Relaxed structures from a DFT study of a Si dangling bond (backed by two Si and one O) near the interface of La-doped HfO2/SiO2 on Si(001)

They can include metastable forms and reference structures, such as a clean host or a free molecule. Learned potentials proposed many of the starting structures, and made any amorphous part.

A reaction's end (H5Hf29La4O128Si122, net moment 1 μB), relaxed in HSE06:
288
Lattice="10.8885 0 0 0 10.8885 0 -0.2157 0.2866 38.3443" pbc="T T T"
Si 7.345 1.499 0.165
Si 3.544 9.476 0.304
Si 6.423 6.616 0.386
Si 9.247 3.965 0.477
Si 4.295 4.352 0.538
Si 1.631 7.016 0.474
Si 9.934 10.034 0.528
Si 0.673 0.95 0.637
Si 5.53 2.625 1.51
Si 5.301 8.341 1.546
Si 8.017 5.503 1.723
Si 10.874 8.212 1.675
Si 2.493 0.035 1.79
Si 8.24 0.093 1.816
Si 10.745 2.777 1.837
Si 2.763 5.524 1.868
Si 4.031 1.417 2.945
Si 9.44 6.88 3.003
Si 6.721 9.601 2.974
Si 1.306 4.143 3.091
Si 6.723 4.051 3.051
Si 4.071 6.983 3.117
Si 1.25 9.534 3.184
Si 9.433 1.484 3.264
Si 5.355 0.061 4.357
Si 2.693 2.766 4.388
Si 5.396 5.503 4.387
Si 10.798 5.521 4.395
Si 8.076 8.234 4.364
Si 10.809 0.056 4.507
Si 8.04 2.813 4.54
Si 2.654 8.228 4.508
Si 1.331 1.419 5.797
Si 6.673 1.404 5.803
Si 4.009 4.161 5.751
Si 9.458 4.182 5.804
Si 1.267 6.851 5.8
Si 6.763 6.851 5.76
Si 4.029 9.614 5.792
Si 9.415 9.575 5.784
Si 5.338 2.799 7.14
Si 10.823 2.794 7.125
Si 2.64 5.488 7.129
Si 5.386 8.22 7.114
Si 10.799 8.235 7.138
Si 8.068 10.935 7.132
Si 2.676 0.064 7.167
Si 8.11 5.529 7.166
Si 3.999 1.445 8.523
Si 9.441 1.42 8.469
Si 1.286 4.142 8.496
Si 6.728 4.145 8.492
Si 4.011 6.86 8.472
Si 9.462 6.892 8.518
Si 1.29 9.584 8.502
Si 6.727 9.582 8.495
Si 5.392 0.085 9.84
Si 10.828 0.095 9.836
Si 8.061 2.751 9.845
Si -0.055 5.522 9.842
Si 5.367 5.51 9.847
Si 2.614 2.781 9.867
Si 2.654 8.201 9.852
Si 8.088 8.242 9.857
Si 9.461 4.123 11.126
Si 3.995 4.13 11.188
Si 1.312 6.834 11.247
Si 6.736 6.869 11.208
Si 4.031 9.605 11.155
Si 9.449 9.64 11.167
Si 1.269 1.442 11.26
Si 6.696 1.426 11.279
Si 8.098 5.425 12.481
Si 5.387 8.281 12.53
Si 10.81 8.278 12.486
Si 2.703 10.951 12.536
Si 5.255 2.778 12.628
Si 10.764 2.842 12.585
Si 2.669 5.417 12.612
Si 8.13 10.974 12.594
Si 9.482 6.82 13.745
Si 4.046 6.878 13.844
Si 1.295 9.636 13.839
Si 6.691 4.146 13.889
Si 6.766 9.61 13.936
Si 9.421 1.508 13.987
Si 1.294 4.053 14.048
Si 3.899 1.41 14.084
Si 0.311 0.467 15.075
Si 0.231 5.843 15.117
Si 7.93 7.909 15.08
Si 2.477 8.053 15.099
Si 5.625 5.785 15.179
Si 5.617 0.294 15.272
Si 7.762 2.618 15.31
Si 1.982 2.167 15.407
O 1.35 6.958 15.541
O 6.785 6.874 15.63
O 6.692 1.443 15.742
O 8.861 8.363 16.347
H 5.021 5.22 16.412
H -0.092 10.857 16.405
O 3.17 8.59 16.475
O 10.488 5.425 16.554
O 5.051 10.462 16.625
O 8.206 3.421 16.664
O 2.025 2.347 17.074
Si 3.796 9.774 17.361
O 2.658 10.841 17.68
Si 8.912 8.305 17.945
Si 10.521 5.624 18.136
Si 8.131 3.967 18.182
Si 1.914 1.249 18.301
O 7.239 5.311 18.353
O 9.45 9.729 18.426
O 9.886 7.098 18.54
O 7.44 7.973 18.508
O 0.372 0.805 18.599
O 9.614 4.406 18.689
O 1.108 5.593 18.784
O 4.315 9.156 18.765
O 7.497 2.802 19.076
O 5.199 6.706 19.082
Si 6.817 6.631 19.194
Si 10.313 10.67 19.425
O 2.567 1.685 19.708
Si 4.278 7.853 19.747
O 5.702 1.002 19.89
O 2.809 7.215 20.011
O 3.209 4.657 20.133
Si 2.052 5.777 20.084
O 0.326 9.568 20.247
Si 6.556 2.295 20.279
O 9.361 0.568 20.426
O 5.598 3.587 20.675
O 7.287 6.667 20.738
O 2.878 9.879 20.866
O 5.111 8.473 21.015
Hf 4.751 10.602 21.063
O 0.587 3.107 21.263
Si 4.267 4.297 21.306
O 1.061 5.672 21.39
La 9.941 7.42 21.499
Si 1.414 9.78 21.476
O 7.457 2.114 21.616
O 9.5 5.018 21.591
Hf 2.124 1.955 21.66
O 8.48 9.18 21.66
Si 0.054 4.425 21.978
Hf 8.363 0.29 22.107
O 4.904 5.573 22.064
O 1.077 0.302 22.221
O 3.918 0.919 22.346
Hf 6.786 8.309 22.33
O 6.332 10.408 22.329
O 3.469 3.402 22.374
La 7.325 4.631 22.443
O 1.086 8.549 22.421
O 7.818 6.807 23.155
O 9.618 0.575 23.546
O 0.033 4.171 23.561
O 2.646 6.816 23.697
O 10.214 7.452 23.764
O 5.291 8.128 23.826
O 1.959 1.978 23.917
Hf 4.485 6.364 23.917
O 5.795 2.479 24.106
Hf 3.992 1.732 24.23
O 7.553 9.111 24.343
O 6.165 5.099 24.42
Hf 1.158 7.878 24.439
Hf 0.461 0.807 24.52
Hf 8.643 7.481 24.98
O 1.34 9.928 24.954
O 4.167 10.786 25.035
Hf 5.869 9.709 25.294
Hf 10.724 4.305 25.524
O 0.791 6.057 25.451
O 9.001 5.487 25.578
O 10.397 2.158 25.735
Hf 6.014 3.634 25.764
O 4.178 5.893 25.86
O 4.219 2.677 26.187
O 2.233 7.951 26.296
O 9.824 8.478 26.26
O 7.729 2.975 26.415
O 4.809 8.655 26.591
Hf 2.774 9.883 26.578
O 1.927 0.876 26.738
O 6.668 10.88 26.671
O 1.524 4.028 26.802
Hf 2.317 5.959 26.784
O 7.421 7.385 26.817
O 6.318 5.028 27.325
Hf 9.183 1.982 27.446
Hf 5.397 6.846 27.361
O 9.888 4.095 27.537
Hf 8.3 5.442 27.538
Hf 3.222 1.966 27.844
O 9.692 10.912 27.762
Hf 9.015 8.787 28.022
O 4.082 10.874 27.972
O 3.792 5.961 28.297
O 1.09 6.145 28.414
O 1.737 9.561 28.443
Hf 6.164 0.331 28.555
O 9.227 6.803 28.695
O -0.125 2.142 28.804
Hf 0.692 4.061 28.799
O 7.618 1.779 28.949
O 5.048 2.106 29.074
O 2.525 3.374 29.15
O 7.42 9.592 29.051
Hf 0.362 11.06 29.173
O 5.782 7.213 29.31
O 8.025 4.644 29.428
O 10.363 9.158 29.503
O 2.284 0.918 29.595
Hf 1.159 7.736 29.719
O 3.216 8.009 29.849
Hf 3.258 10.032 29.99
Hf 6.704 3.286 30.142
Hf 4.134 6.164 30.245
O 5.266 10.197 30.168
O 5.104 4.419 30.524
O -0.042 4.631 30.655
Hf 6.471 8.609 30.652
O 2.184 5.766 30.849
Hf 9.093 5.888 30.806
O 8.116 7.612 30.915
O -0.167 7.138 31.025
O -0.082 0.529 31.175
La 3.584 2.351 31.159
O 1.501 9.245 31.216
O 6.101 2.009 31.661
O 1.185 2.897 31.76
O 7.867 4.263 31.837
Si 1.341 4.671 31.806
O 5.116 7.42 31.763
O 3.352 10.894 31.875
La 9.78 8.944 32.004
Si 0.054 1.785 32.189
O 9.446 2.337 32.295
O 7.27 9.578 32.482
O 2.948 4.29 32.557
O 9.274 6.542 32.937
Si 8.487 3.385 33.055
Hf 2.296 9.704 33.078
O 0.666 5.229 33.156
Si 6.034 1.962 33.283
Si 4.636 7.433 33.328
O 3.114 7.944 33.375
O 4.827 3.029 33.629
O 0.516 1.323 33.695
O 5.79 0.452 33.81
Si 3.979 4.441 33.792
O 4.785 5.86 33.761
O 7.388 2.558 33.902
Si 10.152 5.601 33.876
O 0.302 9.723 33.882
Si 6.493 9.853 33.886
O 9.331 4.221 34.126
O 5.518 8.556 34.106
O 3.058 10.675 34.638
Si 0.044 11.077 34.783
O 3.262 4.434 35.209
O 7.395 9.882 35.244
O 9.424 0.517 35.274
O 10.509 6.173 35.338
H 6.652 5.374 35.83
H 7.214 4.886 35.865
Si 2.614 0.405 36.031
O 2.746 2.019 36.064
O 0.994 11.005 36.089
Si 2.51 3.581 36.337
Si 8.248 10.812 36.258
O 0.967 4.074 36.358
Si 0.095 5.41 36.676
O 7.26 0.977 37.047
O 3.46 10.632 37.259
O 9.046 9.963 37.392
O 9.698 4.97 37.531
O 0.939 6.495 37.501
H 0.807 1.787 37.664
O 3.179 3.943 37.739
O 8.018 3.117 38.226
O 5.089 5.776 38.252
O 2.413 8.468 38.256

A reaction's end (H5Hf29La4O128Si122, net moment 1 μB), relaxed in HSE06:
288
Lattice="10.8885 0 0 0 10.8885 0 -0.2157 0.2866 38.3443" pbc="T T T"
H 5.073 9.446 0.016
Si 3.599 9.617 0.045
Si 7.389 1.486 0.211
Si 6.527 6.506 0.449
Si 9.343 3.91 0.517
Si 4.369 4.301 0.525
Si 1.768 7.07 0.452
Si 10 10.027 0.481
Si 0.811 0.89 0.665
Si 5.599 2.593 1.544
Si 0.081 8.207 1.651
Si 8.315 0.04 1.821
Si 8.118 5.414 1.791
Si 2.832 5.485 1.84
Si 2.648 10.834 1.796
Si 10.85 2.704 1.858
Si 5.541 8.007 1.937
Si 4.142 1.346 2.975
Si 9.563 6.832 3.008
Si 6.802 3.982 3.105
Si 1.408 4.086 3.096
Si 6.879 9.532 3.082
Si 1.366 9.471 3.184
Si 9.526 1.407 3.28
Si 4.112 6.786 3.282
Si 2.791 2.7 4.405
Si 0.013 5.46 4.412
Si 8.231 8.162 4.434
Si 5.46 10.881 4.402
Si 5.48 5.358 4.51
Si 0.031 10.875 4.52
Si 8.134 2.733 4.568
Si 2.722 8.152 4.559
Si 6.774 1.33 5.849
Si 1.423 1.359 5.815
Si 4.094 4.033 5.842
Si 9.548 4.121 5.819
Si 6.861 6.783 5.794
Si 4.117 9.544 5.82
Si 9.554 9.506 5.839
Si 1.348 6.774 5.851
Si 0.023 2.732 7.143
Si 5.477 8.152 7.141
Si 5.433 2.693 7.212
Si 2.729 5.409 7.171
Si 8.2 5.457 7.197
Si 0.014 8.159 7.2
Si 2.762 10.887 7.192
Si 8.174 10.86 7.165
Si 9.532 1.359 8.496
Si 1.366 4.072 8.529
Si 6.815 4.077 8.528
Si 4.101 6.793 8.5
Si 1.387 9.52 8.543
Si 6.817 9.514 8.521
Si 4.081 1.355 8.576
Si 9.544 6.821 8.559
Si 2.694 2.711 9.899
Si 8.147 2.683 9.874
Si 5.451 5.445 9.877
Si 0.026 5.451 9.876
Si 2.746 8.134 9.884
Si 8.167 8.174 9.89
Si 0.025 10.923 9.864
Si 5.48 10.891 9.88
Si 4.07 4.071 11.214
Si 9.538 4.057 11.157
Si 6.812 6.806 11.24
Si 4.115 9.533 11.192
Si 9.524 9.584 11.191
Si 1.345 1.379 11.293
Si 6.776 1.363 11.305
Si 1.392 6.771 11.27
Si 8.174 5.362 12.506
Si -0.002 8.219 12.499
Si 5.332 2.718 12.646
Si -0.053 2.778 12.616
Si 2.742 5.357 12.64
Si 5.461 8.212 12.567
Si 2.783 10.888 12.56
Si 8.205 10.916 12.623
Si 9.551 6.77 13.757
Si 6.762 4.087 13.909
Si 4.114 6.815 13.879
Si 1.367 9.575 13.854
Si 9.489 1.451 14.021
Si 6.829 9.558 13.96
Si 3.969 1.361 14.1
Si 1.355 4.003 14.072
Si 0.386 0.405 15.09
Si 0.288 5.795 15.14
Si 7.994 7.857 15.088
Si 2.54 7.995 15.12
Si 5.697 5.723 15.204
Si 5.679 0.249 15.292
Si 7.827 2.568 15.339
Si 2.044 2.119 15.412
O 6.859 6.814 15.643
O 1.415 6.9 15.566
O 6.76 1.39 15.768
H 5.104 5.155 16.441
O 8.922 8.325 16.351
H -0.005 10.789 16.421
O 3.222 8.55 16.493
O 10.517 5.401 16.57
O 5.093 10.43 16.641
O 8.25 3.386 16.691
O 2.07 2.316 17.076
Si 3.834 9.746 17.371
O 2.687 10.807 17.682
Si 8.937 8.289 17.948
Si 8.159 3.953 18.201
Si 10.546 5.611 18.151
Si 1.941 1.218 18.299
O 7.263 5.297 18.358
O 9.445 9.726 18.424
O 7.46 7.954 18.494
O 0.393 0.785 18.59
O 9.911 7.087 18.556
O 9.639 4.398 18.711
O 1.135 5.579 18.793
O 4.352 9.139 18.777
O 7.516 2.8 19.103
O 5.219 6.689 19.095
Si 6.838 6.619 19.196
Si 10.328 10.656 19.418
O 2.586 1.663 19.705
Si 4.298 7.838 19.761
O 5.717 1.005 19.892
O 2.834 7.191 20.024
Si 2.063 5.763 20.103
O 3.204 4.626 20.169
O 0.342 9.53 20.206
Si 6.572 2.29 20.301
O 9.393 0.557 20.434
O 5.608 3.576 20.708
O 7.31 6.669 20.738
O 2.904 9.832 20.844
O 5.131 8.465 21.024
Hf 4.757 10.602 21.053
O 0.575 3.117 21.26
Si 4.273 4.279 21.336
O 1.055 5.674 21.396
Si 1.431 9.759 21.434
La 9.935 7.422 21.479
Hf 2.098 1.945 21.644
O 7.477 2.109 21.635
O 9.489 5.025 21.599
O 8.491 9.19 21.666
Si 0.043 4.431 21.983
O 1.081 0.29 22.135
Hf 8.4 0.298 22.123
O 4.903 5.567 22.077
O 3.907 0.918 22.322
Hf 6.79 8.334 22.331
O 6.34 10.428 22.323
O 3.477 3.385 22.41
O 1.091 8.536 22.388
La 7.323 4.64 22.472
O 7.8 6.827 23.162
O 9.652 0.596 23.568
O 0.013 4.182 23.567
O 2.63 6.808 23.679
O 10.193 7.498 23.753
O 5.272 8.165 23.82
O 1.923 1.978 23.886
Hf 4.476 6.396 23.909
O 5.782 2.555 24.105
Hf 3.978 1.794 24.178
O 7.534 9.154 24.333
O 6.155 5.162 24.438
Hf 1.149 7.894 24.402
Hf 0.459 0.858 24.611
O 1.325 9.935 24.915
Hf 8.626 7.529 24.969
O 4.139 10.841 24.995
Hf 5.832 9.761 25.26
O 0.755 6.092 25.436
Hf 10.674 4.349 25.525
O 8.962 5.541 25.575
O 10.328 2.224 25.752
Hf 5.944 3.711 25.773
O 4.149 5.907 25.85
O 4.149 2.732 26.147
O 2.219 7.973 26.267
O 9.776 8.54 26.261
O 7.668 3.079 26.433
Hf 2.728 9.918 26.522
O 1.843 0.929 26.623
O 4.76 8.719 26.562
O 6.616 10.935 26.648
O 1.479 4.051 26.796
Hf 2.279 5.983 26.765
O 7.37 7.447 26.808
O 6.255 5.094 27.347
Hf 5.342 6.914 27.349
Hf 9.107 2.055 27.454
O 9.841 4.164 27.539
Hf 8.24 5.489 27.528
O 9.604 10.983 27.736
Hf 3.114 2.035 27.784
O 3.99 10.949 27.921
Hf 8.906 8.846 27.988
O 3.733 6.03 28.278
O 1.029 6.191 28.384
O 1.642 9.625 28.364
Hf 6.082 0.409 28.521
O 9.152 6.862 28.689
O 10.694 2.202 28.794
Hf 0.624 4.127 28.812
O 7.528 1.849 28.94
O 4.956 2.18 29.031
O 7.343 9.681 29.047
Hf 0.266 0.219 29.15
O 2.461 3.432 29.12
O 5.695 7.306 29.293
O 7.968 4.689 29.421
O 2.183 0.981 29.528
O 10.258 9.213 29.453
Hf 1.036 7.814 29.646
O 3.085 8.069 29.818
Hf 3.167 10.098 29.908
Hf 6.605 3.366 30.123
O 5.172 10.271 30.113
Hf 4.044 6.244 30.226
O 5.004 4.494 30.505
O -0.138 4.722 30.646
Hf 6.378 8.702 30.638
O 2.124 5.775 30.84
Hf 9.006 5.963 30.792
O 8.014 7.679 30.899
O 10.648 7.221 31.001
O 10.64 0.615 31.12
La 3.487 2.413 31.12
O 1.369 9.382 31.102
O 6.001 2.088 31.646
O 1.078 2.963 31.682
O 4.993 7.545 31.72
O 7.707 4.428 31.843
Si 1.255 4.726 31.807
O 3.266 10.945 31.791
La 9.66 9.024 31.956
Si -0.115 1.904 32.086
O 9.3 2.523 32.137
O 7.164 9.643 32.492
O 2.83 4.3 32.592
O 9.219 6.65 32.942
Si 8.369 3.516 33.012
Hf 2.162 9.774 32.97
O 0.58 5.291 33.154
Si 5.95 2.043 33.272
Si 4.508 7.528 33.282
O 2.977 8.02 33.322
O 0.267 1.475 33.61
O 4.76 3.12 33.637
O 4.696 5.95 33.662
O 5.715 0.536 33.819
Si 3.905 4.527 33.776
O 0.169 9.842 33.783
O 7.315 2.64 33.865
Si 10.074 5.686 33.882
Si 6.383 9.918 33.897
O 9.233 4.312 34.097
O 5.364 8.65 34.084
O 2.84 10.849 34.472
Si -0.161 0.309 34.658
O 9.212 0.546 35.161
O 3.256 4.624 35.226
O 7.243 9.883 35.289
O 10.435 6.229 35.36
Si 2.379 0.603 35.845
O 2.625 2.19 35.847
O 0.773 0.332 35.961
Si 2.508 3.712 36.309
Si 8.156 10.817 36.253
O 0.977 4.204 36.407
Si 0.087 5.523 36.705
O 7.201 0.966 37.093
O 3.128 10.808 37.075
O 9.069 10.014 37.343
O 0.967 6.631 37.468
O 9.743 5.046 37.62
H 6.898 7.459 37.603
H 1.003 1.774 37.73
O 3.265 3.895 37.706
O 8.127 3.06 38.241
O 5.202 5.691 38.253
O 2.646 8.45 38.252
